Relaxed crystal structures

BaHgSe2 (Pmc21), relaxed in r2SCAN:
{"group": "Pmc2_1", "cell": {"a": 4.407, "b": 15.035, "c": 7.679}, "sites": [["Ba", "2a", 0, 0.1009, 0], ["Ba", "2a", 0, 0.3907, 0.3228], ["Hg", "2b", 0.5, 0.1431, 0.506], ["Hg", "2b", 0.5, 0.3522, 0.8406], ["Se", "2a", 0, 0.2245, 0.6193], ["Se", "2b", 0.5, 0.0171, 0.2764], ["Se", "2b", 0.5, 0.2611, 0.1094], ["Se", "2b", 0.5, 0.4696, 0.614]]}
